Relaxed point defects in Mg2SSe (P-6m2)

Each is one defect in a periodic cell, named by the atoms that it adds and removes. Nearby atoms may have rearranged, and its site needn't be the most stable one. Unless it was free, the lattice is the bulk crystal's, which may come from another functional.

Mg in place of one S atom (Mg25S11Se12, charge +1, atomic moments summing to 0.4 μB), relaxed in r2SCAN+rVV10:
48
Lattice="7.4685 0 -6.2735 -3.7343 6.4679 -6.2735 3.7343 6.4679 6.2735" pbc="T T T"
Mg 3.732 6.505 -11.025
Se 1.853 7.498 -9.422
Mg 5.221 3.088 -7.827
Mg 0.031 6.397 -7.776
Mg 3.742 6.483 -7.806
Mg 5.613 9.72 -7.839
S 5.604 5.479 -6.29
S 0.206 8.556 -6.285
S 3.786 8.643 -6.308
S -1.853 5.42 -6.233
S 1.87 5.353 -6.242
Mg 3.741 6.501 -4.753
Mg 1.941 9.685 -4.766
Mg 5.608 9.699 -4.771
Mg 5.265 3.06 -4.731
Mg 1.765 3.226 -4.704
Mg 0.04 6.378 -4.707
Mg 7.449 6.548 -4.735
Se 7.481 4.234 -3.319
Se -1.855 7.525 -3.169
Se 7.407 10.797 -3.153
Se 3.732 4.329 -3.145
Se 1.876 7.538 -3.14
Se 5.579 7.543 -3.131
Se 9.311 7.514 -3.118
Se 3.726 10.749 -3.137
Se 0.048 10.799 -3.117
Se -0.023 4.223 -2.947
Mg 2.218 3.063 -1.553
Mg 5.701 3.23 -1.57
Mg 7.426 6.375 -1.568
Mg 3.728 6.495 -1.525
Mg 0.008 6.554 -1.543
Mg 1.858 9.698 -1.501
Mg 5.52 9.684 -1.507
Mg -0.006 3.61 -0.029
S 5.59 5.349 -0.03
S 1.878 5.44 0.01
S 9.332 5.422 -0.037
S 7.264 8.549 0.01
S 3.684 8.635 0.034
S 0.006 8.652 0.001
Mg 2.228 3.111 1.543
Mg 7.44 6.395 1.504
Mg 3.73 6.476 1.528
Mg 1.853 9.715 1.565
Se 5.614 7.497 3.148
Mg 3.737 6.503 4.747
